Relaxed crystal structures

TeI2 (P21/c), relaxed in r2SCAN+rVV10:
{"group": "P2_1/c", "cell": {"a": 4.726, "b": 6.433, "c": 7.807, "beta": 89.1}, "sites": [["Te", "2a", 0, 0, 0], ["I", "4e", 0.2774, 0.3541, 0.1819]]}

TeI6 (P21/m), relaxed in r2SCAN+rVV10:
{"group": "P2_1/m", "cell": {"a": 9.295, "b": 7.47, "c": 9.435, "beta": 90.41}, "sites": [["Te", "2e", 0.1204, 0.25, -0.0108], ["I", "2e", 0.3828, 0.25, 0.1972], ["I", "2e", 0.9305, 0.25, 0.2493], ["I", "2e", 0.8669, 0.25, 0.8035], ["I", "2e", 0.3183, 0.25, 0.7408], ["I", "2e", 0.6204, 0.25, 0.0073], ["I", "2e", 0.1253, 0.25, 0.4907]]}

TeI2 (Pnma), relaxed in r2SCAN+rVV10:
{"group": "Pnma", "cell": {"a": 8.316, "b": 7.382, "c": 8.227}, "sites": [["Te", "4c", 0.1926, 0.25, 0.0268], ["I", "4c", 0.3209, 0.25, 0.3364], ["I", "4c", 0.9546, 0.25, 0.6797]]}

TeI2 (P-3m1), relaxed in r2SCAN+rVV10:
{"group": "P-3m1", "cell": {"a": 9.716, "c": 4.839}, "sites": [["Te", "3e", 0.5, 0, 0], ["I", "6i", 0.1891, 0.8109, 0.2813]]}

TeI2 (Pbca), relaxed in r2SCAN+rVV10:
{"group": "Pbca", "cell": {"a": 10.805, "b": 6.138, "c": 7.594}, "sites": [["Te", "4a", 0, 0, 0], ["I", "8c", 0.1334, 0.3677, 0.1811]]}

Te2I (Pmmm), relaxed in r2SCAN+rVV10:
{"group": "Pmmm", "cell": {"a": 3.114, "b": 3.716, "c": 9.038}, "sites": [["Te", "2q", 0, 0, 0.3511], ["I", "1f", 0.5, 0.5, 0]]}

TeI6 (P-1), relaxed in r2SCAN+rVV10:
{"group": "P-1", "cell": {"a": 9.426, "b": 8.624, "c": 4.586, "alpha": 102.21, "beta": 62.08, "gamma": 96.89}, "sites": [["Te", "1a", 0, 0, 0], ["I", "1d", 0.5, 0, 0], ["I", "1c", 0, 0.5, 0], ["I", "2i", 0.2717, 0.2116, 0.0302], ["I", "2i", 0.7843, 0.2701, 0.4086]]}
